Relaxed structures from a DFT study of Co(CH3CH(CH2)NC(CH3)NCH(CH3)CH3)(iPr-amd) adsorbed on Co/Si-terminated CoSi(100)

They can include metastable forms and reference structures, such as a clean host or a free molecule. Learned potentials proposed many of the starting structures, and made any amorphous part.

A slab (C16Co65H33N4Si64, net moment 1.5 μB), relaxed in rev-vdW-DF2 with the first 64 atoms held:
182
Lattice="12.4992 0 0 0 12.4992 0 0 0 25" pbc="T T F"
Co 0 2.219 6
Co 6.25 2.219 6
Co 3.125 5.344 6
Co 9.374 5.344 6
Co 0 8.469 6
Co 6.25 8.469 6
Co 3.125 11.594 6
Co 9.374 11.594 6
Si 0.983 0 6.055
Si 7.232 0 6.055
Si 4.107 3.125 6.055
Si 10.357 3.125 6.055
Si 0.983 6.25 6.055
Si 7.232 6.25 6.055
Si 4.107 9.374 6.055
Si 10.357 9.374 6.055
Si 4.687 0.58 6.874
Si 10.937 0.58 6.874
Co 2.468 1.562 6.929
Co 8.718 1.562 6.929
Si 1.562 3.704 6.874
Si 7.812 3.704 6.874
Co 5.593 4.687 6.929
Co 11.842 4.687 6.929
Si 4.687 6.829 6.874
Si 10.937 6.829 6.874
Co 2.468 7.812 6.929
Co 8.718 7.812 6.929
Si 1.562 9.954 6.874
Si 7.812 9.954 6.874
Co 5.593 10.937 6.929
Co 11.842 10.937 6.929
Co 4.687 2.468 8.21
Co 10.937 2.468 8.21
Co 1.562 5.593 8.21
Co 7.812 5.593 8.21
Co 4.687 8.718 8.21
Co 10.937 8.718 8.21
Co 1.562 11.842 8.21
Co 7.812 11.842 8.21
Si 0.58 1.562 8.264
Si 6.829 1.562 8.264
Si 3.704 4.687 8.264
Si 9.954 4.687 8.264
Si 0.58 7.812 8.264
Si 6.829 7.812 8.264
Si 3.704 10.937 8.264
Si 9.954 10.937 8.264
Co 5.344 0 9.139
Co 11.594 0 9.139
Si 3.125 0.983 9.084
Si 9.374 0.983 9.084
Co 2.219 3.125 9.139
Co 8.469 3.125 9.139
Si 0 4.107 9.084
Si 6.25 4.107 9.084
Co 5.344 6.25 9.139
Co 11.594 6.25 9.139
Si 3.125 7.232 9.084
Si 9.374 7.232 9.084
Co 2.219 9.374 9.139
Co 8.469 9.374 9.139
Si 0 10.357 9.084
Si 6.25 10.357 9.084
Co 0.018 2.235 10.427
Co 6.266 2.214 10.424
Co 3.145 5.348 10.429
Co 9.395 5.344 10.421
Co 0.017 8.471 10.434
Co 6.251 8.456 10.421
Co 3.137 11.578 10.426
Co 9.386 11.597 10.425
Si 0.987 0 10.475
Si 4.112 3.119 10.481
Si 10.371 3.144 10.508
Si 0.993 6.244 10.508
Si 7.233 6.242 10.486
Si 4.101 9.355 10.503
Si 10.357 9.388 10.469
Si 7.232 12.496 10.495
Si 4.701 0.556 11.284
Si 10.939 0.593 11.296
Co 8.741 1.538 11.306
Co 2.483 1.554 11.293
Si 1.577 3.684 11.331
Si 7.841 3.69 11.291
Co 5.62 4.646 11.309
Si 4.694 6.807 11.308
Si 10.953 6.819 11.317
Co 8.719 7.791 11.282
Si 1.585 9.942 11.346
Si 7.809 9.942 11.293
Co 5.601 10.886 11.31
Co 11.85 10.933 11.297
Co 11.862 4.691 11.369
Co 2.468 7.813 11.371
Co 4.741 2.469 12.6
Co 11.01 2.514 12.629
Co 1.64 5.556 12.621
Co 7.883 5.607 12.6
Co 4.711 8.693 12.63
Co 10.95 8.778 12.574
Co 1.584 11.858 12.586
Co 7.852 11.852 12.61
Si 0.616 1.567 12.806
Si 3.717 4.61 12.797
Si 0.558 7.876 12.756
Si 3.69 10.857 12.832
Si 6.871 1.522 12.859
Si 10.02 4.685 12.883
Si 6.846 7.779 12.855
Si 9.98 10.942 12.87
Si 3.226 0.891 13.397
Co 8.484 3.074 13.399
Si 6.384 4.015 13.42
Co 5.362 6.134 13.396
Si 9.438 7.215 13.39
Co 8.452 9.324 13.396
Co 5.324 12.415 13.379
Co 11.586 12.479 13.398
Si 9.475 0.958 13.46
Co 11.59 6.252 13.53
Si 6.338 10.284 13.459
Si 0.04 10.356 13.463
Co 2.231 2.937 13.58
Si 0.144 4.107 13.643
Si 3.254 7.143 13.598
Co 2.181 9.283 13.695
Co 1.197 6.952 14.681
H 12.032 1.152 15.388
H 5.537 6.187 15.378
H 11.194 8.257 15.393
H 1.525 11.947 15.373
C 1.869 2.559 15.531
N 12.437 4.079 15.485
H 3.191 5.042 15.457
N 11.843 6.327 15.511
H 4.108 11.881 15.508
N 3.024 7.052 15.613
N 2.729 9.361 15.676
H 2.119 1.535 15.842
H 2.677 3.202 15.921
H 9.277 6.495 16.105
C 0.534 2.927 16.196
H 5.346 4.591 16.185
C 11.984 5.142 16.162
C 5.061 5.652 16.24
C 3.533 5.78 16.201
C 11.226 7.509 16.201
C 12.048 1.759 16.313
C 3.173 8.265 16.259
C 1.505 11.441 16.346
H 0.571 10.862 16.4
H 11.018 2.112 16.472
H 9.197 8.23 16.463
C 4.019 11.373 16.483
C 2.722 10.561 16.563
H 4.918 10.75 16.599
C 9.769 7.309 16.66
H 0.61 8.364 16.875
H 12.33 1.102 17.147
H 5.537 6.075 17.138
H 1.487 12.201 17.141
H 0.761 3.262 17.222
C 12.118 8.118 17.288
H 4.024 12.148 17.267
C 2.87 5.386 17.525
H 1.796 5.609 17.477
C 11.627 4.952 17.617
C 3.815 8.293 17.628
H 11.662 9.06 17.634
H 2.621 10.198 17.598
H 11.072 4.012 17.736
H 2.991 4.304 17.686
H 9.678 7.095 17.736
H 4.477 7.442 17.773
H 4.409 9.199 17.774
H 11.012 5.765 17.998
H 12.254 7.468 18.164
H 0.025 4.883 18.252
H 3.289 5.897 18.4
H 3.048 8.258 18.42

A slab (C16Co65H33N4Si64), relaxed in rev-vdW-DF2 with the first 64 atoms held:
182
Lattice="12.4992 0 0 0 12.4992 0 0 0 25" pbc="T T F"
Co 0 2.219 6
Co 6.25 2.219 6
Co 3.125 5.344 6
Co 9.374 5.344 6
Co 0 8.469 6
Co 6.25 8.469 6
Co 3.125 11.594 6
Co 9.374 11.594 6
Si 0.983 0 6.055
Si 7.232 0 6.055
Si 4.107 3.125 6.055
Si 10.357 3.125 6.055
Si 0.983 6.25 6.055
Si 7.232 6.25 6.055
Si 4.107 9.374 6.055
Si 10.357 9.374 6.055
Si 4.687 0.58 6.874
Si 10.937 0.58 6.874
Co 2.468 1.562 6.929
Co 8.718 1.562 6.929
Si 1.562 3.704 6.874
Si 7.812 3.704 6.874
Co 5.593 4.687 6.929
Co 11.842 4.687 6.929
Si 4.687 6.829 6.874
Si 10.937 6.829 6.874
Co 2.468 7.812 6.929
Co 8.718 7.812 6.929
Si 1.562 9.954 6.874
Si 7.812 9.954 6.874
Co 5.593 10.937 6.929
Co 11.842 10.937 6.929
Co 4.687 2.468 8.21
Co 10.937 2.468 8.21
Co 1.562 5.593 8.21
Co 7.812 5.593 8.21
Co 4.687 8.718 8.21
Co 10.937 8.718 8.21
Co 1.562 11.842 8.21
Co 7.812 11.842 8.21
Si 0.58 1.562 8.264
Si 6.829 1.562 8.264
Si 3.704 4.687 8.264
Si 9.954 4.687 8.264
Si 0.58 7.812 8.264
Si 6.829 7.812 8.264
Si 3.704 10.937 8.264
Si 9.954 10.937 8.264
Co 5.344 0 9.139
Co 11.594 0 9.139
Si 3.125 0.983 9.084
Si 9.374 0.983 9.084
Co 2.219 3.125 9.139
Co 8.469 3.125 9.139
Si 0 4.107 9.084
Si 6.25 4.107 9.084
Co 5.344 6.25 9.139
Co 11.594 6.25 9.139
Si 3.125 7.232 9.084
Si 9.374 7.232 9.084
Co 2.219 9.374 9.139
Co 8.469 9.374 9.139
Si 0 10.357 9.084
Si 6.25 10.357 9.084
Co 0.004 2.218 10.424
Co 6.252 2.207 10.428
Co 9.389 5.349 10.423
Co 3.143 5.36 10.424
Co 0.031 8.479 10.428
Co 6.271 8.471 10.422
Co 3.147 11.582 10.427
Co 9.375 11.585 10.428
Si 0.99 0.005 10.476
Si 4.106 3.121 10.485
Si 10.35 3.126 10.489
Si 7.235 6.247 10.493
Si 0.993 6.272 10.495
Si 4.121 9.354 10.491
Si 10.364 9.377 10.486
Si 7.222 12.484 10.498
Si 4.69 0.55 11.34
Si 10.928 0.576 11.302
Co 8.714 1.526 11.303
Co 2.47 1.553 11.296
Si 1.557 3.714 11.285
Si 7.814 3.684 11.299
Co 5.609 4.647 11.306
Co 11.849 4.665 11.301
Si 4.694 6.815 11.305
Si 10.968 6.82 11.29
Co 8.749 7.787 11.323
Si 1.593 9.947 11.325
Si 7.823 9.928 11.319
Co 5.617 10.898 11.335
Co 11.845 10.938 11.301
Co 2.485 7.822 11.386
Co 4.701 2.481 12.6
Co 10.96 2.486 12.605
Co 1.6 5.617 12.587
Co 7.875 5.598 12.601
Co 4.741 8.698 12.617
Co 11.02 8.741 12.6
Co 7.816 11.812 12.626
Co 1.585 11.86 12.59
Si 3.741 10.83 12.74
Si 6.815 1.493 12.836
Si 0.586 1.569 12.804
Si 3.725 4.714 12.847
Si 6.856 7.817 12.816
Si 9.961 10.919 12.829
Si 9.996 4.651 12.867
Si 0.653 7.809 12.859
Si 9.422 0.933 13.442
Co 2.176 3.139 13.401
Co 8.438 3.056 13.4
Co 5.402 6.177 13.36
Co 11.612 6.21 13.398
Si 9.518 7.141 13.424
Co 8.514 9.263 13.445
Si 0.052 10.34 13.391
Co 11.568 12.451 13.444
Si 3.1 1.071 13.479
Si 6.343 4.043 13.457
Si 0.077 4.087 13.465
Co 5.345 12.32 13.507
Si 3.24 7.199 13.642
Co 2.189 9.396 13.639
Si 6.373 10.262 13.675
Co 3.251 11.78 14.719
H 8.685 8.776 15.144
H 11.826 12.122 15.24
H 5.239 1.816 15.272
N 5.018 12.276 15.427
C 2.931 6.936 15.514
H 6.505 7.429 15.556
N 2.052 9.233 15.618
N 6.161 10.223 15.563
H 11.915 1.398 15.692
H 2.649 5.884 15.685
H 7.452 0.717 15.793
H 8.748 10.516 15.809
C 12.086 0.372 16.043
H 1.605 1.024 16.022
H 3.922 7.087 15.976
H 0.905 7.471 15.95
C 8.453 9.479 16.011
N 1.783 11.496 15.977
C 5.332 1.101 16.106
C 5.376 11.143 16.135
C 1.922 7.866 16.18
C 1.39 10.249 16.234
C 6.991 9.362 16.446
C 1.058 0.188 16.486
C 6.526 7.913 16.545
C 6.787 1.114 16.575
H 11.358 0.172 16.845
H 3.342 1.592 16.828
H 7.096 2.15 16.782
H 9.116 9.066 16.79
H 11.86 10.668 16.827
H 12.277 8.951 16.855
H 5.518 7.852 16.978
C 0.157 9.959 17.069
C 4.379 1.603 17.185
H 7.213 7.343 17.19
H 4.642 2.652 17.398
H 6.934 0.531 17.499
H 6.946 9.805 17.453
C 4.911 10.979 17.561
C 2.169 7.788 17.698
H 3.913 11.418 17.662
H 4.838 9.917 17.827
H 3.13 8.271 17.938
C 1.167 0.364 18.008
H 2.239 6.732 17.997
H 4.445 1.048 18.131
H 0.347 10.035 18.149
H 0.848 1.383 18.279
H 1.39 8.252 18.313
H 5.584 11.47 18.283
H 2.198 0.227 18.357
H 0.521 12.16 18.55

A slab (C16Co65H33N4Si64, net moment 1.5 μB), relaxed in rev-vdW-DF2 with the first 64 atoms held:
182
Lattice="12.4992 0 0 0 12.4992 0 0 0 25" pbc="T T F"
Co 0 2.219 6
Co 6.25 2.219 6
Co 3.125 5.344 6
Co 9.374 5.344 6
Co 0 8.469 6
Co 6.25 8.469 6
Co 3.125 11.594 6
Co 9.374 11.594 6
Si 0.983 0 6.055
Si 7.232 0 6.055
Si 4.107 3.125 6.055
Si 10.357 3.125 6.055
Si 0.983 6.25 6.055
Si 7.232 6.25 6.055
Si 4.107 9.374 6.055
Si 10.357 9.374 6.055
Si 4.687 0.58 6.874
Si 10.937 0.58 6.874
Co 2.468 1.562 6.929
Co 8.718 1.562 6.929
Si 1.562 3.704 6.874
Si 7.812 3.704 6.874
Co 5.593 4.687 6.929
Co 11.842 4.687 6.929
Si 4.687 6.829 6.874
Si 10.937 6.829 6.874
Co 2.468 7.812 6.929
Co 8.718 7.812 6.929
Si 1.562 9.954 6.874
Si 7.812 9.954 6.874
Co 5.593 10.937 6.929
Co 11.842 10.937 6.929
Co 4.687 2.468 8.21
Co 10.937 2.468 8.21
Co 1.562 5.593 8.21
Co 7.812 5.593 8.21
Co 4.687 8.718 8.21
Co 10.937 8.718 8.21
Co 1.562 11.842 8.21
Co 7.812 11.842 8.21
Si 0.58 1.562 8.264
Si 6.829 1.562 8.264
Si 3.704 4.687 8.264
Si 9.954 4.687 8.264
Si 0.58 7.812 8.264
Si 6.829 7.812 8.264
Si 3.704 10.937 8.264
Si 9.954 10.937 8.264
Co 5.344 0 9.139
Co 11.594 0 9.139
Si 3.125 0.983 9.084
Si 9.374 0.983 9.084
Co 2.219 3.125 9.139
Co 8.469 3.125 9.139
Si 0 4.107 9.084
Si 6.25 4.107 9.084
Co 5.344 6.25 9.139
Co 11.594 6.25 9.139
Si 3.125 7.232 9.084
Si 9.374 7.232 9.084
Co 2.219 9.374 9.139
Co 8.469 9.374 9.139
Si 0 10.357 9.084
Si 6.25 10.357 9.084
Co 0.025 2.245 10.433
Co 6.265 2.216 10.418
Co 3.141 5.343 10.43
Co 9.399 5.348 10.428
Co 0.013 8.466 10.423
Co 6.252 8.462 10.421
Co 3.141 11.585 10.418
Co 9.381 11.592 10.421
Si 4.115 3.12 10.485
Si 10.369 3.155 10.501
Si 0.988 6.237 10.519
Si 7.231 6.247 10.485
Si 4.099 9.359 10.499
Si 10.358 9.386 10.471
Si 0.985 12.489 10.481
Si 7.23 12.497 10.492
Si 4.711 0.551 11.287
Si 10.933 0.597 11.278
Co 2.491 1.532 11.308
Co 8.726 1.543 11.296
Si 1.604 3.7 11.321
Si 7.827 3.693 11.291
Co 5.618 4.647 11.307
Si 4.686 6.804 11.303
Si 10.936 6.826 11.337
Co 2.478 7.788 11.345
Co 8.719 7.803 11.284
Si 1.587 9.923 11.325
Si 7.804 9.954 11.292
Co 5.599 10.888 11.31
Co 11.85 10.914 11.329
Co 11.853 4.72 11.432
Co 4.753 2.464 12.595
Co 10.986 2.521 12.591
Co 1.63 5.58 12.648
Co 7.877 5.617 12.594
Co 4.716 8.691 12.621
Co 10.951 8.745 12.566
Co 1.584 11.817 12.576
Co 7.845 11.869 12.609
Si 0.53 7.818 12.734
Si 0.601 1.543 12.779
Si 3.744 4.655 12.849
Si 6.858 7.809 12.826
Si 9.966 10.937 12.815
Si 6.87 1.537 12.87
Si 9.996 4.719 12.853
Si 3.701 10.834 12.872
Co 11.564 0.002 13.338
Si 3.251 0.847 13.395
Si 9.47 0.972 13.442
Co 2.277 2.973 13.437
Co 8.477 3.09 13.392
Si 6.37 4.045 13.449
Co 5.399 6.17 13.378
Si 9.393 7.253 13.435
Co 8.445 9.352 13.405
Co 5.337 12.411 13.388
Si 0.18 4.001 13.549
Co 2.18 9.199 13.541
Si 0.056 10.34 13.549
Si 6.328 10.3 13.472
Co 11.488 6.312 13.744
Si 3.29 7.144 13.65
Co 1.145 7.152 14.83
H 1.873 2.244 15.156
N 12.327 4.091 15.252
H 5.848 6.734 15.444
H 2.087 11.926 15.415
H 3.936 5.232 15.55
C 11.429 5.177 15.471
N 1.923 9.079 15.472
C 12.34 10.467 15.463
H 9.758 3.852 15.598
N 3.175 7.12 15.593
H 2.425 3.888 15.741
N 11.984 6.442 15.67
H 11.518 9.793 15.739
H 12.012 11.486 15.744
H 12.099 1.387 15.829
H 9.748 8.2 15.851
C 1.86 2.987 16.008
H 9.325 5.526 15.992
C 10.11 4.769 16.1
C 2.591 8.176 16.24
C 1.149 10.142 16.195
C 3.947 6.054 16.288
C 0.409 3.329 16.358
C 5.417 6.458 16.432
C 2.01 11.394 16.374
C 12.118 2.06 16.702
H 12.159 8.22 16.665
H 3.033 11.158 16.702
H 2.384 2.463 16.823
H 6.004 5.616 16.828
C 11.529 7.333 16.792
C 10.088 7.85 16.837
H 11.077 2.289 16.966
H 5.556 7.33 17.091
H 1.543 12.067 17.109
H 0.42 3.995 17.244
H 10.229 4.526 17.171
H 9.372 7.109 17.215
H 0.882 9.749 17.192
H 0.084 1.53 17.549
H 2.268 5.393 17.517
H 10.059 8.715 17.52
C 3.362 5.482 17.583
H 3.77 4.471 17.725
C 2.8 8.4 17.718
H 3.794 8.048 18.007
H 2.748 9.466 17.957
H 0.457 6.333 18.107
C 11.921 6.7 18.132
H 2.06 7.874 18.337
H 11.266 5.859 18.397
H 3.617 6.062 18.478
H 11.837 7.452 18.933

A slab (C16Co65H33N4Si64, net moment 1.5 μB), relaxed in rev-vdW-DF2 with the first 64 atoms held:
182
Lattice="12.4992 0 0 0 12.4992 0 0 0 25" pbc="T T F"
Co 0 2.219 6
Co 6.25 2.219 6
Co 3.125 5.344 6
Co 9.374 5.344 6
Co 0 8.469 6
Co 6.25 8.469 6
Co 3.125 11.594 6
Co 9.374 11.594 6
Si 0.983 0 6.055
Si 7.232 0 6.055
Si 4.107 3.125 6.055
Si 10.357 3.125 6.055
Si 0.983 6.25 6.055
Si 7.232 6.25 6.055
Si 4.107 9.374 6.055
Si 10.357 9.374 6.055
Si 4.687 0.58 6.874
Si 10.937 0.58 6.874
Co 2.468 1.562 6.929
Co 8.718 1.562 6.929
Si 1.562 3.704 6.874
Si 7.812 3.704 6.874
Co 5.593 4.687 6.929
Co 11.842 4.687 6.929
Si 4.687 6.829 6.874
Si 10.937 6.829 6.874
Co 2.468 7.812 6.929
Co 8.718 7.812 6.929
Si 1.562 9.954 6.874
Si 7.812 9.954 6.874
Co 5.593 10.937 6.929
Co 11.842 10.937 6.929
Co 4.687 2.468 8.21
Co 10.937 2.468 8.21
Co 1.562 5.593 8.21
Co 7.812 5.593 8.21
Co 4.687 8.718 8.21
Co 10.937 8.718 8.21
Co 1.562 11.842 8.21
Co 7.812 11.842 8.21
Si 0.58 1.562 8.264
Si 6.829 1.562 8.264
Si 3.704 4.687 8.264
Si 9.954 4.687 8.264
Si 0.58 7.812 8.264
Si 6.829 7.812 8.264
Si 3.704 10.937 8.264
Si 9.954 10.937 8.264
Co 5.344 0 9.139
Co 11.594 0 9.139
Si 3.125 0.983 9.084
Si 9.374 0.983 9.084
Co 2.219 3.125 9.139
Co 8.469 3.125 9.139
Si 0 4.107 9.084
Si 6.25 4.107 9.084
Co 5.344 6.25 9.139
Co 11.594 6.25 9.139
Si 3.125 7.232 9.084
Si 9.374 7.232 9.084
Co 2.219 9.374 9.139
Co 8.469 9.374 9.139
Si 0 10.357 9.084
Si 6.25 10.357 9.084
Co 0.019 2.236 10.432
Co 6.268 2.214 10.418
Co 3.148 5.348 10.418
Co 9.395 5.349 10.43
Co 0.02 8.469 10.43
Co 6.254 8.46 10.42
Co 3.142 11.583 10.419
Co 9.381 11.596 10.423
Si 7.231 0 10.493
Si 4.117 3.121 10.482
Si 10.365 3.148 10.501
Si 0.986 6.24 10.505
Si 7.234 6.247 10.49
Si 4.102 9.365 10.498
Si 10.36 9.388 10.471
Si 0.984 12.493 10.477
Si 4.713 0.549 11.286
Si 10.939 0.593 11.301
Co 2.489 1.532 11.308
Co 8.729 1.544 11.305
Si 1.598 3.681 11.31
Si 7.824 3.696 11.298
Co 5.62 4.649 11.302
Si 4.699 6.812 11.293
Si 10.947 6.823 11.335
Co 8.723 7.803 11.288
Si 1.582 9.935 11.329
Si 7.804 9.953 11.293
Co 5.6 10.889 11.312
Co 11.849 10.924 11.333
Co 11.846 4.705 11.413
Co 2.467 7.813 11.355
Co 4.755 2.462 12.59
Co 10.981 2.525 12.599
Co 1.618 5.539 12.603
Co 7.869 5.621 12.608
Co 4.71 8.707 12.625
Co 10.956 8.758 12.57
Co 1.583 11.819 12.568
Co 7.844 11.871 12.612
Si 0.589 1.544 12.795
Si 3.751 4.625 12.847
Si 0.543 7.848 12.754
Si 6.853 7.805 12.845
Si 9.959 10.942 12.807
Si 6.869 1.54 12.872
Si 9.999 4.718 12.86
Si 3.69 10.841 12.878
Si 3.252 0.856 13.389
Co 2.273 2.965 13.443
Co 8.47 3.095 13.401
Co 5.361 6.177 13.384
Si 9.414 7.247 13.422
Co 8.447 9.348 13.402
Co 5.334 12.412 13.39
Co 11.563 12.491 13.391
Si 9.469 0.976 13.458
Si 6.358 4.059 13.463
Si 3.246 7.094 13.472
Si 0.034 10.337 13.542
Si 6.332 10.3 13.47
Si 0.166 3.999 13.557
Co 11.529 6.31 13.683
Co 2.124 9.241 13.664
Co 1.358 7.011 14.728
H 1.956 2.397 15.199
N 12.349 4.146 15.264
C 12.295 10.833 15.397
H 1.905 12.459 15.359
C 11.479 5.261 15.463
H 11.978 11.902 15.496
N 12.082 6.505 15.566
N 1.902 9.497 15.609
H 2.504 4.069 15.739
H 9.803 3.969 15.75
H 5.32 7.637 15.806
H 9.77 8.221 15.755
H 11.459 10.25 15.809
H 3.731 5.687 15.909
C 1.951 3.168 16.032
H 9.394 5.676 16.004
H 12.165 1.53 16.092
C 10.174 4.923 16.157
N 2.653 7.4 16.163
H 12.268 8.418 16.249
C 1.114 10.621 16.186
C 1.921 11.914 16.314
C 0.504 3.505 16.404
C 2.552 8.682 16.483
C 11.695 7.54 16.577
H 2.971 11.719 16.569
C 3.69 6.478 16.679
C 5.107 7.068 16.725
C 10.241 7.998 16.724
H 2.495 2.667 16.849
H 5.836 6.245 16.786
C 12.232 2.277 16.898
H 1.481 0.063 17.085
H 11.207 2.544 17.188
H 0.537 4.254 17.221
H 10.326 4.785 17.243
H 0.807 10.311 17.202
H 9.616 7.279 17.27
H 10.243 8.934 17.306
H 5.275 7.726 17.59
H 4.004 9.853 17.556
H 0.23 1.822 17.77
C 3.115 9.239 17.77
H 2.325 5.312 17.925
H 0.808 6.861 17.878
C 12.242 7.11 17.943
C 3.314 5.784 17.993
H 4.051 4.995 18.209
H 11.694 6.238 18.333
H 2.385 9.893 18.267
H 3.392 8.449 18.471
H 12.118 7.931 18.666
H 3.305 6.475 18.849
